Relaxed structures: Pnma Co2Si(001) on Fm-3m Au(111)

4 cells of Co2Si(001) on 10 of Au(111), with [100] along [1-21]; the film is strained by +5.0% and −0.7% in the plane and −1.0% along its normal. The learned potential PET-MAD placed the film on the substrate, for up to three pairs of terminations. DFT then relaxed up to 6 Å on each side of the interface, with the rest of the substrate held and the rest of the film rigid, and the same atoms of each slab alone.

The interface (50 Au, 64 Co and 32 Si atoms), relaxed in r2SCAN+rVV10:
146
Lattice="0 5.0357 0 -14.5368 0 0 0 0 38.4" pbc="T T F"
Au -14.535 1.676 7.183
Au -11.628 1.676 7.183
Au -8.721 1.676 7.183
Au -5.813 1.676 7.183
Au -2.906 1.676 7.183
Au -13.082 4.194 7.183
Au -10.174 4.194 7.183
Au -7.267 4.194 7.183
Au -4.36 4.194 7.183
Au -1.452 4.194 7.183
Au -13.083 2.514 9.611
Au -10.176 2.514 9.611
Au -7.268 2.514 9.611
Au -4.361 2.514 9.611
Au -1.454 2.514 9.611
Au -11.629 5.032 9.611
Au -8.722 5.032 9.611
Au -5.814 5.032 9.611
Au -2.907 5.032 9.611
Au 0 5.032 9.611
Au -13.083 0.839 11.982
Au -10.176 0.839 11.982
Au -7.268 0.839 11.982
Au -4.361 0.839 11.982
Au -1.454 0.839 11.982
Au -11.629 3.357 11.982
Au -8.722 3.357 11.982
Au -5.815 3.357 11.982
Au -2.907 3.357 11.982
Au 0 3.357 11.982
Au -11.633 1.603 14.298
Au -8.717 1.603 14.297
Au -5.798 1.727 14.327
Au -0.014 1.73 14.328
Au -2.906 1.775 14.344
Au -4.357 4.213 14.323
Au -1.455 4.214 14.323
Au -13.032 4.158 14.376
Au -7.317 4.157 14.377
Au -10.174 4.15 14.518
Au -5.721 0.07 16.577
Au -0.089 0.075 16.576
Au -2.905 0.22 16.584
Au -10.172 2.088 16.643
Au -12.965 2.267 16.742
Au -7.381 2.263 16.739
Au -4.472 2.677 16.938
Au -1.34 2.682 16.939
Au -11.773 4.705 16.983
Au -8.575 4.7 16.989
Co -13.864 3.764 18.612
Co -6.491 3.762 18.612
Co -10.179 3.651 18.677
Co -2.909 3.766 18.662
Si -10.179 0.976 18.849
Si -6.499 1.045 18.85
Si -13.857 1.047 18.85
Si -2.91 1.088 18.874
Co -12.036 2.357 19.574
Co -8.32 2.357 19.573
Co -4.714 2.378 19.604
Co -1.105 2.378 19.604
Co -12.01 4.911 19.939
Co -8.347 4.91 19.938
Co -4.713 4.934 20.016
Co -1.106 4.934 20.016
Si -13.817 3.673 20.821
Si -6.539 3.673 20.821
Si -10.178 3.686 20.852
Si -2.91 3.691 20.862
Co -13.812 1.322 21.095
Co -10.178 1.322 21.069
Co -6.544 1.322 21.094
Co -2.91 1.34 21.116
Co -12 2.986 21.956
Co -8.357 2.986 21.956
Co -4.731 3 21.976
Co -1.088 3.001 21.976
Si -11.991 0.674 22.23
Si -8.365 0.673 22.23
Si -4.73 0.693 22.255
Si -1.09 0.693 22.256
Co -13.807 4.485 23.007
Co -10.178 4.486 23.01
Co -6.549 4.485 23.007
Co -2.91 4.494 23.022
Co -13.81 1.962 23.496
Co -10.178 1.96 23.486
Co -6.546 1.962 23.495
Co -2.91 1.968 23.504
Si -11.995 3.222 24.226
Si -8.361 3.222 24.226
Si -4.727 3.222 24.226
Si -1.093 3.222 24.226
Co -11.995 0.491 24.517
Co -8.361 0.491 24.517
Co -4.727 0.491 24.517
Co -1.093 0.491 24.517
Co -13.812 3.837 25.413
Co -10.178 3.837 25.413
Co -6.544 3.837 25.413
Co -2.91 3.837 25.413
Si -13.812 1.107 25.704
Si -10.178 1.107 25.704
Si -6.544 1.107 25.704
Si -2.91 1.107 25.704
Co -11.996 2.346 26.427
Co -8.361 2.346 26.427
Co -4.727 2.346 26.427
Co -1.093 2.346 26.427
Co -11.995 4.861 26.904
Co -8.361 4.861 26.904
Co -4.727 4.861 26.904
Co -1.092 4.861 26.904
Si -13.812 3.656 27.681
Si -10.178 3.656 27.681
Si -6.544 3.656 27.681
Si -2.91 3.656 27.681
Co -13.815 1.337 27.968
Co -10.181 1.337 27.968
Co -6.546 1.337 27.968
Co -2.912 1.337 27.968
Co -11.996 3.009 28.799
Co -8.362 3.009 28.799
Co -4.728 3.009 28.799
Co -1.094 3.009 28.799
Si -11.997 0.638 29.061
Si -8.363 0.638 29.061
Si -4.729 0.638 29.061
Si -1.094 0.638 29.061
Co -13.816 4.456 29.946
Co -10.182 4.456 29.946
Co -6.548 4.456 29.946
Co -2.913 4.456 29.946
Co -13.814 1.988 30.333
Co -10.18 1.988 30.333
Co -6.546 1.988 30.333
Co -2.912 1.988 30.333
Si -11.999 3.324 31.052
Si -8.364 3.324 31.052
Si -4.73 3.324 31.052
Si -1.096 3.324 31.052
Co -11.997 0.667 31.223
Co -8.363 0.667 31.223
Co -4.728 0.667 31.223
Co -1.094 0.667 31.223

The strained slab of Pnma Co2Si(001) alone (64 Co and 32 Si atoms), relaxed in r2SCAN+rVV10:
96
Lattice="0 5.0357 0 -14.5368 0 0 0 0 25.6" pbc="T T F"
Co -13.812 3.761 6.491
Co -10.178 3.762 6.491
Co -6.543 3.761 6.491
Co -2.909 3.762 6.491
Si -13.812 1.117 6.674
Si -10.178 1.118 6.674
Si -6.543 1.117 6.674
Si -2.909 1.118 6.674
Co -11.995 2.388 7.439
Co -8.36 2.388 7.439
Co -4.726 2.388 7.439
Co -1.092 2.388 7.439
Co -11.994 4.965 7.764
Co -8.36 4.965 7.764
Co -4.726 4.965 7.764
Co -1.092 4.965 7.764
Si -13.812 3.709 8.664
Si -10.177 3.709 8.664
Si -6.543 3.709 8.664
Si -2.909 3.709 8.664
Co -13.812 1.344 8.945
Co -10.177 1.344 8.945
Co -6.543 1.344 8.945
Co -2.909 1.344 8.945
Co -11.995 3.011 9.802
Co -8.36 3.011 9.802
Co -4.726 3.011 9.802
Co -1.092 3.011 9.802
Si -11.994 0.688 10.068
Si -8.36 0.688 10.068
Si -4.726 0.688 10.068
Si -1.092 0.688 10.068
Co -13.812 4.5 10.848
Co -10.177 4.5 10.848
Co -6.543 4.5 10.848
Co -2.909 4.5 10.848
Co -13.812 1.979 11.333
Co -10.177 1.979 11.333
Co -6.543 1.979 11.333
Co -2.909 1.979 11.333
Si -11.994 3.242 12.061
Si -8.36 3.242 12.061
Si -4.726 3.242 12.061
Si -1.092 3.242 12.061
Co -11.994 0.511 12.352
Co -8.36 0.511 12.352
Co -4.726 0.511 12.352
Co -1.092 0.511 12.352
Co -13.812 3.857 13.249
Co -10.177 3.857 13.249
Co -6.543 3.857 13.249
Co -2.909 3.857 13.249
Si -13.811 1.128 13.539
Si -10.177 1.128 13.539
Si -6.543 1.128 13.539
Si -2.909 1.128 13.539
Co -11.995 2.366 14.263
Co -8.361 2.366 14.263
Co -4.726 2.366 14.263
Co -1.092 2.366 14.263
Co -11.994 4.882 14.739
Co -8.36 4.882 14.739
Co -4.726 4.882 14.739
Co -1.092 4.882 14.739
Si -13.812 3.676 15.516
Si -10.177 3.676 15.516
Si -6.543 3.676 15.516
Si -2.909 3.676 15.516
Co -13.814 1.357 15.803
Co -10.18 1.357 15.803
Co -6.546 1.357 15.803
Co -2.911 1.357 15.803
Co -11.996 3.029 16.635
Co -8.361 3.029 16.635
Co -4.727 3.029 16.635
Co -1.093 3.029 16.635
Si -11.996 0.658 16.896
Si -8.362 0.658 16.896
Si -4.728 0.658 16.896
Si -1.094 0.658 16.896
Co -13.815 4.476 17.781
Co -10.181 4.476 17.781
Co -6.547 4.476 17.781
Co -2.913 4.476 17.781
Co -13.813 2.008 18.169
Co -10.179 2.008 18.169
Co -6.545 2.008 18.169
Co -2.911 2.008 18.169
Si -11.998 3.344 18.887
Si -8.364 3.344 18.887
Si -4.729 3.344 18.887
Si -1.095 3.344 18.887
Co -11.996 0.688 19.059
Co -8.362 0.688 19.059
Co -4.728 0.688 19.059
Co -1.093 0.688 19.059
